Relaxed structures from a DFT study of these cases:
- a top Ti atom (originally bonded to 4 O and 2 F) carrying 2 Cl (the surface has 2 F fewer) on fluorinated anatase TiO2(101), with 10.3 F per nm²
- the reaction TiCl2* + F* + HCl(g) → TiCl3* + HF(g) at a top Ti atom (originally bonded to 4 O and 2 F) on fluorinated anatase TiO2(101), with 10.3 F per nm²
- the reaction TiCl3* + F* → Ti vacancy + TiFCl3(g) at a top Ti atom (originally bonded to 4 O and 2 F) on fluorinated anatase TiO2(101), with 10.3 F per nm²
- the reaction Ti* + 4 F* → Ti vacancy + TiF4(g) at a top Ti atom (originally bonded to 4 O and 2 F) on fluorinated anatase TiO2(101), with 10.3 F per nm²
- the reaction Ti* + 4 F* + 3 HCl(g) → Ti vacancy + TiFCl3(g) + 3 HF(g) at a top Ti atom (originally bonded to 4 O and 2 F) on fluorinated anatase TiO2(101), with 10.3 F per nm²
- the reaction Ti* + 4 F* + 3 SiCl4(g) → Ti vacancy + TiFCl3(g) + 3 SiFCl3(g) at a top Ti atom (originally bonded to 4 O and 2 F) on fluorinated anatase TiO2(101), with 10.3 F per nm²
- a top Ti atom (originally bonded to 4 O and 2 F) carrying 3 Cl (the surface has 3 F fewer) on fluorinated anatase TiO2(101), with 10.3 F per nm²
- the reaction TiCl2* + F* + SiCl4(g) → TiCl3* + SiFCl3(g) at a top Ti atom (originally bonded to 4 O and 2 F) on fluorinated anatase TiO2(101), with 10.3 F per nm²

They can include metastable forms and reference structures, such as a clean host or a free molecule. Learned potentials proposed many of the starting structures, and made any amorphous part.

A slab (Cl3F21O84Ti48), relaxed in r2SCAN+rVV10 with the first 42 atoms held:
156
Lattice="11.3252 0 0 0 10.2475 0 0 0 35" pbc="T T F"
F 3.767 3.546 6.002
F 7.538 3.544 6.002
F 11.314 3.545 6
F 1.879 8.669 6.002
F 5.65 8.667 6.001
F 9.429 8.669 6.001
F 3.764 1.224 7.089
F 7.542 1.224 7.09
F 11.317 1.224 7.089
F 1.877 6.347 7.089
F 5.652 6.347 7.089
F 9.429 6.348 7.089
Ti 3.766 3.128 7.697
Ti 7.542 3.128 7.697
Ti 11.317 3.127 7.695
Ti 1.878 8.25 7.697
Ti 5.652 8.25 7.696
Ti 9.428 8.251 7.696
O 1.878 3.411 7.979
O 5.653 3.412 7.981
O 9.428 3.411 7.98
O 3.765 8.535 7.982
O 7.541 8.535 7.98
O 11.316 8.536 7.98
O 3.765 4.921 8.495
O 7.541 4.921 8.493
O 11.316 4.92 8.493
O 1.878 10.044 8.495
O 5.653 10.044 8.493
O 9.428 10.045 8.494
Ti 3.766 0.142 8.724
Ti 7.541 0.141 8.724
Ti 11.317 0.142 8.724
Ti 1.879 5.265 8.725
Ti 5.654 5.265 8.725
Ti 9.43 5.266 8.725
O 3.767 1.957 9.402
O 7.542 1.957 9.403
O 11.316 1.958 9.403
O 1.879 7.081 9.402
O 5.655 7.081 9.403
O 9.43 7.081 9.403
O 1.878 4.921 10.564
O 5.656 4.923 10.568
O 9.425 4.923 10.567
O 3.766 10.049 10.567
O 11.314 10.05 10.566
O 7.54 10.052 10.567
Ti 3.773 1.684 11.266
Ti 7.543 1.681 11.266
Ti 11.308 1.697 11.269
Ti 1.88 6.795 11.27
Ti 5.66 6.791 11.268
Ti 9.42 6.784 11.271
O 1.881 2.023 11.46
O 5.654 2.028 11.464
O 9.428 2.027 11.462
O 3.766 7.146 11.463
O 7.542 7.147 11.469
O 11.316 7.15 11.462
O 3.768 3.503 12.03
O 7.54 3.506 12.04
O 11.315 3.505 12.026
O 1.879 8.626 12.022
O 5.653 8.627 12.022
O 9.429 8.627 12.029
Ti 1.882 3.851 12.207
Ti 5.658 3.861 12.237
Ti 9.424 3.863 12.247
Ti 3.769 8.977 12.197
Ti 7.54 8.989 12.224
Ti 11.311 8.985 12.173
O 3.773 0.582 12.91
O 7.542 0.601 12.907
O 11.315 0.594 12.907
O 1.88 5.698 12.904
O 5.652 5.707 12.91
O 9.433 5.7 12.91
O 1.875 3.526 14.081
O 9.432 3.543 14.108
O 5.649 3.551 14.11
O 3.767 8.664 14.085
O 7.528 8.702 14.087
O 11.322 8.684 14.07
Ti 3.784 0.29 14.774
Ti 7.546 0.3 14.785
Ti 11.3 0.319 14.774
Ti 1.881 5.372 14.78
Ti 5.667 5.385 14.798
Ti 9.409 5.356 14.809
O 7.539 5.76 14.942
O 1.884 0.62 14.98
O 5.657 0.643 14.991
O 9.43 0.642 14.984
O 3.767 5.75 14.953
O 11.316 5.731 14.962
O 3.771 2.104 15.54
O 11.323 2.112 15.543
O 1.872 7.223 15.499
O 9.435 7.237 15.484
O 7.541 2.12 15.574
O 5.643 7.23 15.555
Ti 11.303 7.581 15.595
Ti 1.891 2.444 15.722
Ti 3.763 7.568 15.672
Ti 7.547 7.586 15.73
Ti 5.662 2.472 15.798
Ti 9.426 2.466 15.842
O 1.932 4.307 16.413
O 3.779 9.425 16.423
O 11.302 9.433 16.429
O 7.553 9.485 16.437
O 9.39 4.338 16.468
O 5.685 4.36 16.457
O 11.299 7.228 17.522
O 7.591 7.311 17.54
O 1.884 2.135 17.612
O 9.469 2.127 17.637
O 5.62 2.196 17.634
O 3.677 7.239 17.603
Ti 7.547 8.976 18.226
Ti 3.8 9.146 18.249
Ti 1.875 3.925 18.26
Ti 5.778 4.089 18.332
O 0.065 4.361 18.306
Ti 11.309 9.15 18.252
Ti 9.352 4.078 18.386
O 3.742 4.428 18.414
O 7.547 4.098 18.492
O 1.884 9.399 18.52
O 5.672 9.478 18.464
O 9.407 9.391 18.575
O 3.757 0.682 19.007
O 11.324 0.657 18.994
Ti 11.296 6.17 18.993
O 7.546 0.749 19.066
Ti 3.654 6.128 19.149
Ti 1.888 0.95 19.311
Ti 5.694 1.03 19.275
Ti 9.382 0.987 19.305
O 9.603 5.687 19.296
O 1.834 5.751 19.333
O 5.609 5.868 19.253
F 1.883 2.862 19.916
F 5.546 2.946 19.912
F 9.573 2.897 19.929
F 0.035 7.921 19.879
F 3.917 8.024 19.887
F 7.241 7.938 20.008
Ti 6.19 6.636 20.921
F 1.867 0.542 21.011
F 5.615 0.644 20.985
F 9.472 0.608 21.016
Cl 4.018 5.635 21.511
Cl 7.563 5.192 21.742
Cl 5.819 8.065 22.547

A slab (Cl3F21O84Ti48), relaxed in r2SCAN+rVV10 with the first 42 atoms held:
156
Lattice="11.3252 0 0 0 10.2475 0 0 0 35" pbc="T T F"
F 3.767 3.546 6.002
F 7.538 3.544 6.002
F 11.314 3.545 6
F 1.879 8.669 6.002
F 5.65 8.667 6.001
F 9.429 8.669 6.001
F 3.764 1.224 7.089
F 7.542 1.224 7.09
F 11.317 1.224 7.089
F 1.877 6.347 7.089
F 5.652 6.347 7.089
F 9.429 6.348 7.089
Ti 3.766 3.128 7.697
Ti 7.542 3.128 7.697
Ti 11.317 3.127 7.695
Ti 1.878 8.25 7.697
Ti 5.652 8.25 7.696
Ti 9.428 8.251 7.696
O 1.878 3.411 7.979
O 5.653 3.412 7.981
O 9.428 3.411 7.98
O 3.765 8.535 7.982
O 7.541 8.535 7.98
O 11.316 8.536 7.98
O 3.765 4.921 8.495
O 7.541 4.921 8.493
O 11.316 4.92 8.493
O 1.878 10.044 8.495
O 5.653 10.044 8.493
O 9.428 10.045 8.494
Ti 3.766 0.142 8.724
Ti 7.541 0.141 8.724
Ti 11.317 0.142 8.724
Ti 1.879 5.265 8.725
Ti 5.654 5.265 8.725
Ti 9.43 5.266 8.725
O 3.767 1.957 9.402
O 7.542 1.957 9.403
O 11.316 1.958 9.403
O 1.879 7.081 9.402
O 5.655 7.081 9.403
O 9.43 7.081 9.403
O 1.878 4.924 10.568
O 5.654 4.925 10.568
O 9.428 4.925 10.564
O 3.765 10.049 10.568
O 7.541 10.049 10.564
O 11.314 10.046 10.567
Ti 3.771 1.685 11.267
Ti 7.536 1.68 11.265
Ti 11.318 1.672 11.266
Ti 1.878 6.793 11.268
Ti 5.655 6.788 11.268
Ti 9.427 6.815 11.275
O 1.88 2.024 11.462
O 5.653 2.028 11.463
O 9.43 2.027 11.463
O 3.765 7.146 11.465
O 7.54 7.149 11.466
O 11.319 7.148 11.464
O 3.766 3.505 12.027
O 7.542 3.507 12.031
O 11.316 3.503 12.027
O 1.88 8.625 12.029
O 5.651 8.627 12.027
O 9.43 8.628 12.031
Ti 1.879 3.851 12.222
Ti 5.654 3.861 12.242
Ti 9.43 3.872 12.178
Ti 3.768 8.982 12.201
Ti 7.533 8.984 12.22
Ti 11.323 8.977 12.222
O 0.009 0.578 12.907
O 3.768 0.587 12.912
O 7.526 0.596 12.895
O 1.876 5.703 12.913
O 5.653 5.705 12.913
O 9.436 5.714 12.905
O 1.889 3.536 14.092
O 5.642 3.548 14.106
O 9.43 3.56 14.069
O 3.761 8.672 14.087
O 7.535 8.694 14.087
O 11.318 8.666 14.101
Ti 3.775 0.294 14.78
Ti 7.529 0.294 14.77
Ti 11.317 0.263 14.78
Ti 1.873 5.378 14.784
Ti 5.665 5.376 14.802
Ti 9.423 5.427 14.796
O 9.43 0.643 14.918
O 1.882 0.612 14.99
O 5.651 0.638 14.988
O 3.764 5.735 14.98
O 7.545 5.767 14.956
O 11.317 5.754 14.977
O 7.544 2.124 15.531
O 11.319 2.111 15.491
O 1.881 7.225 15.529
O 5.646 7.237 15.517
O 3.76 2.107 15.558
Ti 9.427 2.485 15.615
O 9.434 7.233 15.552
Ti 3.77 7.573 15.674
Ti 7.532 7.592 15.747
Ti 1.868 2.437 15.751
Ti 5.65 2.463 15.813
Ti 0.003 7.57 15.757
O 1.838 4.305 16.436
O 9.427 4.312 16.423
O 3.779 9.433 16.43
O 7.573 9.508 16.425
O 5.705 4.344 16.459
O 11.306 9.453 16.455
O 9.499 2.045 17.507
O 1.826 2.124 17.622
O 5.648 2.146 17.625
O 3.761 7.247 17.58
O 0.031 7.271 17.622
O 7.494 7.347 17.565
Ti 7.549 9.017 18.217
Ti 1.85 3.949 18.276
Ti 5.809 4.06 18.34
Ti 9.372 4.14 18.309
Ti 11.321 9.074 18.288
Ti 3.799 9.163 18.263
O 3.744 4.391 18.387
O 7.561 3.953 18.496
O 1.883 9.432 18.527
O 9.422 9.442 18.492
O 5.692 9.493 18.479
O 0.02 4.268 18.565
O 3.768 0.684 19.016
Ti 9.432 1.102 18.976
O 9.47 5.795 18.973
O 1.86 5.81 19.143
Ti 3.668 6.106 19.082
O 11.298 0.65 19.179
O 7.588 0.751 19.168
Ti 5.71 1.019 19.313
O 5.65 5.79 19.268
Ti 1.883 0.963 19.351
Ti 11.235 6.08 19.372
F 9.506 2.775 19.912
F 1.986 2.864 19.925
F 5.493 2.912 19.916
F 3.911 8.011 19.866
F 11.284 7.998 19.94
Cl 7.516 7.955 20.546
F 1.944 0.547 21.049
F 5.603 0.597 21.014
F 3.996 5.766 21.002
F 11.22 5.654 21.072
Ti 5.902 6.342 21.097
Cl 7.101 4.751 21.922
Cl 5.262 7.518 22.843

A slab (Cl3F21O84Ti48), relaxed in r2SCAN+rVV10 with the first 42 atoms held:
156
Lattice="11.3252 0 0 0 10.2475 0 0 0 35" pbc="T T F"
F 3.767 3.546 6.002
F 7.538 3.544 6.002
F 11.314 3.545 6
F 1.879 8.669 6.002
F 5.65 8.667 6.001
F 9.429 8.669 6.001
F 3.764 1.224 7.089
F 7.542 1.224 7.09
F 11.317 1.224 7.089
F 1.877 6.347 7.089
F 5.652 6.347 7.089
F 9.429 6.348 7.089
Ti 3.766 3.128 7.697
Ti 7.542 3.128 7.697
Ti 11.317 3.127 7.695
Ti 1.878 8.25 7.697
Ti 5.652 8.25 7.696
Ti 9.428 8.251 7.696
O 1.878 3.411 7.979
O 5.653 3.412 7.981
O 9.428 3.411 7.98
O 3.765 8.535 7.982
O 7.541 8.535 7.98
O 11.316 8.536 7.98
O 3.765 4.921 8.495
O 7.541 4.921 8.493
O 11.316 4.92 8.493
O 1.878 10.044 8.495
O 5.653 10.044 8.493
O 9.428 10.045 8.494
Ti 3.766 0.142 8.724
Ti 7.541 0.141 8.724
Ti 11.317 0.142 8.724
Ti 1.879 5.265 8.725
Ti 5.654 5.265 8.725
Ti 9.43 5.266 8.725
O 3.767 1.957 9.402
O 7.542 1.957 9.403
O 11.316 1.958 9.403
O 1.879 7.081 9.402
O 5.655 7.081 9.403
O 9.43 7.081 9.403
O 1.876 4.924 10.568
O 5.654 4.926 10.568
O 9.429 4.924 10.565
O 3.768 10.048 10.568
O 7.541 10.048 10.564
O 11.317 10.047 10.567
Ti 3.771 1.673 11.264
Ti 7.533 1.682 11.263
Ti 11.317 1.685 11.268
Ti 1.885 6.793 11.268
Ti 5.652 6.785 11.268
Ti 9.426 6.815 11.276
O 1.878 2.024 11.462
O 5.651 2.023 11.466
O 9.429 2.031 11.459
O 3.766 7.145 11.466
O 7.54 7.149 11.466
O 11.32 7.148 11.463
O 3.764 3.503 12.029
O 7.542 3.507 12.031
O 11.315 3.504 12.027
O 1.88 8.624 12.03
O 5.652 8.627 12.032
O 9.431 8.628 12.027
Ti 1.884 3.851 12.222
Ti 9.425 3.873 12.178
Ti 0 8.982 12.195
Ti 3.77 8.977 12.23
Ti 7.532 8.982 12.217
Ti 5.649 3.858 12.251
O 3.754 0.583 12.911
O 7.538 0.596 12.893
O 11.322 0.582 12.907
O 1.886 5.703 12.914
O 5.649 5.707 12.915
O 9.431 5.713 12.905
O 1.879 3.537 14.094
O 5.645 3.55 14.101
O 9.434 3.56 14.076
O 3.767 8.671 14.102
O 7.544 8.695 14.087
O 11.323 8.668 14.088
Ti 3.776 0.273 14.78
Ti 7.517 0.3 14.762
Ti 11.317 0.291 14.777
Ti 1.896 5.377 14.785
Ti 5.656 5.367 14.802
Ti 9.414 5.431 14.798
O 9.426 0.648 14.947
O 1.876 0.614 14.985
O 5.645 0.637 14.955
O -0.001 5.748 14.974
O 3.771 5.745 14.984
O 7.536 5.766 14.959
O 7.542 2.124 15.537
O 11.316 2.113 15.509
O 1.884 7.225 15.536
O 9.437 7.24 15.523
O 3.755 2.102 15.551
Ti 9.414 2.494 15.618
O 5.65 7.232 15.552
Ti 0.012 7.577 15.667
Ti 7.525 7.593 15.743
Ti 1.882 2.437 15.752
Ti 5.639 2.444 15.845
Ti 3.778 7.567 15.766
O 1.909 4.304 16.436
O 9.393 4.345 16.433
O 11.319 9.444 16.438
O 7.505 9.513 16.42
O 5.66 4.312 16.457
O 3.777 9.45 16.453
O 9.487 2.119 17.532
O 1.844 2.125 17.628
O 5.629 2.07 17.616
O 0.007 7.251 17.59
O 3.753 7.278 17.622
O 7.571 7.355 17.569
Ti 7.529 9.029 18.203
Ti 1.923 3.946 18.276
Ti 9.295 4.115 18.31
Ti 3.777 9.112 18.282
Ti 11.298 9.126 18.267
Ti 5.726 4.093 18.351
O 0.016 4.38 18.413
O 9.408 9.499 18.397
O 7.566 3.944 18.471
O 3.735 4.294 18.534
O 1.857 9.432 18.535
O 5.678 9.459 18.539
Ti 9.409 1.111 18.975
O 5.637 5.771 19.027
O 3.749 0.686 19.069
O 1.901 5.823 19.141
Ti 0.119 6.099 19.096
O 11.273 0.636 19.168
O 7.586 0.756 19.185
O 9.425 5.787 19.244
Ti 5.687 1.011 19.335
Ti 1.894 0.965 19.363
Ti 3.886 6.1 19.362
F 9.569 2.804 19.905
F 1.804 2.867 19.933
F 5.586 2.902 19.927
F 3.797 8.023 19.924
F 11.122 7.982 19.887
Cl 7.639 8.003 20.561
F 5.609 0.593 21.04
F 11.071 5.724 20.997
F 1.898 0.551 21.062
F 3.828 5.682 21.064
Ti 9.176 6.329 21.087
Cl 7.941 4.735 21.847
Cl 9.815 7.425 22.888

A slab (Cl3F21O84Ti48), relaxed in r2SCAN+rVV10 with the first 42 atoms held:
156
Lattice="11.3252 0 0 0 10.2475 0 0 0 35" pbc="T T F"
F 3.767 3.546 6.002
F 7.538 3.544 6.002
F 11.314 3.545 6
F 1.879 8.669 6.002
F 5.65 8.667 6.001
F 9.429 8.669 6.001
F 3.764 1.224 7.089
F 7.542 1.224 7.09
F 11.317 1.224 7.089
F 1.877 6.347 7.089
F 5.652 6.347 7.089
F 9.429 6.348 7.089
Ti 3.766 3.128 7.697
Ti 7.542 3.128 7.697
Ti 11.317 3.127 7.695
Ti 1.878 8.25 7.697
Ti 5.652 8.25 7.696
Ti 9.428 8.251 7.696
O 1.878 3.411 7.979
O 5.653 3.412 7.981
O 9.428 3.411 7.98
O 3.765 8.535 7.982
O 7.541 8.535 7.98
O 11.316 8.536 7.98
O 3.765 4.921 8.495
O 7.541 4.921 8.493
O 11.316 4.92 8.493
O 1.878 10.044 8.495
O 5.653 10.044 8.493
O 9.428 10.045 8.494
Ti 3.766 0.142 8.724
Ti 7.541 0.141 8.724
Ti 11.317 0.142 8.724
Ti 1.879 5.265 8.725
Ti 5.654 5.265 8.725
Ti 9.43 5.266 8.725
O 3.767 1.957 9.402
O 7.542 1.957 9.403
O 11.316 1.958 9.403
O 1.879 7.081 9.402
O 5.655 7.081 9.403
O 9.43 7.081 9.403
O 1.88 4.926 10.568
O 5.654 4.925 10.57
O 9.428 4.926 10.564
O 3.766 10.049 10.57
O 7.539 10.049 10.564
O 11.315 10.046 10.565
Ti 3.771 1.673 11.264
Ti 7.536 1.684 11.26
Ti 11.319 1.676 11.266
Ti 1.881 6.795 11.267
Ti 5.65 6.792 11.269
Ti 9.429 6.817 11.276
O 1.882 2.024 11.464
O 5.652 2.029 11.462
O 9.429 2.029 11.461
O 3.766 7.145 11.468
O 11.319 7.149 11.463
O 7.538 7.151 11.465
O 3.769 3.504 12.03
O 7.54 3.507 12.031
O 11.316 3.505 12.024
O 1.881 8.626 12.03
O 5.65 8.625 12.033
O 9.429 8.629 12.03
Ti 1.883 3.85 12.225
Ti 5.651 3.86 12.236
Ti 9.43 3.873 12.177
Ti -0.001 8.98 12.217
Ti 3.766 8.978 12.23
Ti 7.532 8.977 12.22
O 0.007 0.582 12.901
O 3.774 0.583 12.915
O 7.524 0.599 12.891
O 1.88 5.71 12.913
O 5.652 5.704 12.918
O 9.427 5.718 12.904
O 1.889 3.544 14.088
O 5.645 3.548 14.113
O 9.432 3.566 14.066
O 3.759 8.671 14.106
O 7.535 8.698 14.09
O 11.32 8.67 14.093
Ti 3.772 0.269 14.783
Ti 7.531 0.308 14.75
Ti 11.322 0.275 14.777
Ti 1.88 5.392 14.781
Ti 5.654 5.384 14.802
Ti 9.421 5.438 14.797
O 9.429 0.65 14.918
O 1.888 0.618 14.973
O 5.65 0.643 14.984
O 3.765 5.746 14.989
O 7.536 5.764 14.977
O 11.319 5.766 14.973
O 7.54 2.13 15.528
O 11.321 2.116 15.494
O 5.649 7.24 15.518
O 9.424 7.244 15.539
O 3.766 2.106 15.558
Ti 9.432 2.495 15.608
O 1.885 7.225 15.576
Ti 0 7.584 15.743
Ti 1.881 2.437 15.752
Ti 5.644 2.464 15.786
Ti 3.773 7.564 15.768
Ti 7.522 7.591 15.755
O 1.866 4.303 16.419
O 9.42 4.323 16.415
O 0.009 9.473 16.434
O 7.549 9.526 16.416
O 5.654 4.337 16.471
O 3.784 9.443 16.455
O 9.476 2.074 17.502
O 1.85 2.133 17.611
O 5.643 2.151 17.647
O 3.845 7.269 17.635
O 11.288 7.307 17.601
O 7.486 7.377 17.589
Ti 7.552 9.074 18.185
Ti 1.851 3.993 18.256
Ti 5.741 3.965 18.325
Ti 9.335 4.151 18.303
Ti 0.002 9.109 18.275
Ti 3.794 9.128 18.287
O 9.435 9.492 18.425
O 7.513 4.03 18.477
O 0.004 4.272 18.539
O 3.761 4.407 18.493
O 1.888 9.463 18.511
O 5.696 9.462 18.546
O 1.821 5.882 18.898
Ti 9.442 1.12 18.964
O 9.451 5.806 18.969
O 3.785 0.69 19.064
O 11.3 0.678 19.168
O 7.59 0.752 19.172
Ti 1.903 0.996 19.341
Ti 3.611 6.1 19.318
Ti 11.236 6.095 19.302
Ti 5.703 0.986 19.38
O 5.637 5.731 19.554
F 9.488 2.797 19.896
F 1.952 2.897 19.908
F 3.79 8.024 19.928
F 11.283 8.026 19.908
F 5.542 2.862 19.973
Cl 7.85 8.118 20.614
F 1.922 0.586 21.043
F 3.325 5.67 21.003
F 11.319 5.691 21.007
Ti 6.626 6.236 20.961
F 5.646 0.522 21.07
Cl 7.88 4.645 21.729
Cl 5.426 6.871 22.636

A slab (Cl3F21O84Ti48), relaxed in r2SCAN+rVV10 with the first 42 atoms held:
156
Lattice="11.3252 0 0 0 10.2475 0 0 0 35" pbc="T T F"
F 3.767 3.546 6.002
F 7.538 3.544 6.002
F 11.314 3.545 6
F 1.879 8.669 6.002
F 5.65 8.667 6.001
F 9.429 8.669 6.001
F 3.764 1.224 7.089
F 7.542 1.224 7.09
F 11.317 1.224 7.089
F 1.877 6.347 7.089
F 5.652 6.347 7.089
F 9.429 6.348 7.089
Ti 3.766 3.128 7.697
Ti 7.542 3.128 7.697
Ti 11.317 3.127 7.695
Ti 1.878 8.25 7.697
Ti 5.652 8.25 7.696
Ti 9.428 8.251 7.696
O 1.878 3.411 7.979
O 5.653 3.412 7.981
O 9.428 3.411 7.98
O 3.765 8.535 7.982
O 7.541 8.535 7.98
O 11.316 8.536 7.98
O 3.765 4.921 8.495
O 7.541 4.921 8.493
O 11.316 4.92 8.493
O 1.878 10.044 8.495
O 5.653 10.044 8.493
O 9.428 10.045 8.494
Ti 3.766 0.142 8.724
Ti 7.541 0.141 8.724
Ti 11.317 0.142 8.724
Ti 1.879 5.265 8.725
Ti 5.654 5.265 8.725
Ti 9.43 5.266 8.725
O 3.767 1.957 9.402
O 7.542 1.957 9.403
O 11.316 1.958 9.403
O 1.879 7.081 9.402
O 5.655 7.081 9.403
O 9.43 7.081 9.403
O 1.875 4.923 10.57
O 5.653 4.924 10.569
O 9.43 4.926 10.57
O 3.767 10.05 10.562
O 7.542 10.05 10.563
O 11.314 10.05 10.569
Ti 3.765 1.689 11.265
Ti 7.544 1.687 11.258
Ti 11.314 1.679 11.264
Ti 1.874 6.794 11.268
Ti 5.658 6.803 11.271
Ti 9.432 6.792 11.268
O 1.877 2.033 11.461
O 5.652 2.034 11.463
O 9.43 2.032 11.462
O 3.765 7.143 11.461
O 7.545 7.148 11.467
O 11.316 7.145 11.468
O 3.765 3.507 12.04
O 7.541 3.508 12.037
O 11.316 3.505 12.039
O 1.877 8.625 12.02
O 5.654 8.628 12.017
O 9.431 8.626 12.035
Ti 1.873 3.859 12.23
Ti 5.655 3.869 12.213
Ti 9.43 3.859 12.239
Ti 3.764 8.976 12.191
Ti 7.546 8.976 12.22
Ti 11.316 8.981 12.224
O 3.75 0.585 12.893
O 7.55 0.6 12.886
O 11.322 0.587 12.908
O 1.875 5.71 12.914
O 5.662 5.714 12.914
O 9.432 5.71 12.918
O 1.868 3.553 14.108
O 5.652 3.559 14.095
O 9.432 3.554 14.108
O 0.001 8.68 14.101
O 3.768 8.667 14.068
O 7.53 8.702 14.09
Ti 7.549 0.318 14.743
Ti 3.763 0.31 14.759
Ti 11.312 0.284 14.778
Ti 1.874 5.399 14.793
Ti 5.668 5.416 14.804
Ti 9.426 5.389 14.798
O 5.654 0.653 14.934
O 9.436 0.666 14.944
O 1.871 0.643 14.982
O 11.317 5.747 14.997
O 3.77 5.77 14.96
O 7.544 5.769 14.984
O 3.761 2.114 15.534
O 7.542 2.129 15.544
O 1.873 7.241 15.529
O 9.436 7.242 15.533
O 11.321 2.12 15.558
O 5.652 7.242 15.565
Ti 5.658 2.479 15.702
Ti 3.765 7.596 15.673
Ti 1.872 2.466 15.763
Ti 9.44 2.459 15.79
Ti 7.559 7.601 15.764
Ti 11.312 7.577 15.755
O 5.655 4.319 16.436
O 3.755 9.465 16.373
O 7.595 9.537 16.408
O 11.261 9.459 16.443
O 1.925 4.347 16.454
O 9.423 4.332 16.456
O 5.633 2.102 17.574
O 9.449 2.146 17.634
O 1.861 2.186 17.632
O 3.695 7.318 17.598
O 11.321 7.29 17.625
O 7.572 7.406 17.593
Ti 7.536 9.101 18.176
Ti 3.725 9.214 18.217
Ti 1.888 4.01 18.3
Ti 9.326 3.994 18.305
Ti 5.75 4.137 18.32
Ti 11.276 9.134 18.277
O 5.663 9.545 18.341
O 7.567 4.025 18.514
O 0.039 4.403 18.514
O 1.849 9.489 18.467
O 3.752 4.353 18.601
O 9.391 9.471 18.577
O 5.635 5.875 18.811
O 3.737 0.743 18.991
F 9.47 5.824 19.032
O 11.3 0.708 19.084
Ti 5.668 1.092 19.088
Ti 3.892 6.216 19.143
O 7.514 0.774 19.165
O 1.924 5.878 19.183
Ti 1.843 1.015 19.329
Ti 0.109 6.129 19.333
Ti 9.398 1.018 19.382
F 5.588 2.842 19.934
F 1.847 2.89 19.949
F 9.561 2.911 19.948
F 0 8.058 19.919
O 3.921 8.199 19.914
Cl 7.226 7.985 20.717
F 5.391 0.029 20.904
F 1.952 0.526 21.015
F 11.219 5.726 21.027
F 9.432 0.596 21.082
Ti 5.064 8.434 21.276
Cl 4.452 6.026 21.525
Cl 4.405 8.811 23.316
